Relaxed crystal structures

Sr3Al2O6 (P21/c), relaxed in r2SCAN:
{"group": "P2_1/c", "cell": {"a": 10.213, "b": 5.702, "c": 5.504, "beta": 104.31}, "sites": [["Sr", "2a", 0, 0, 0], ["Sr", "4e", 0.3613, 0.0519, 0.1899], ["Al", "4e", 0.2195, 0.9406, 0.6374], ["O", "4e", 0.1868, 0.7881, 0.3451], ["O", "4e", 0.1511, 0.1827, 0.7449], ["O", "4e", 0.3945, 1.0026, 0.6968]]}
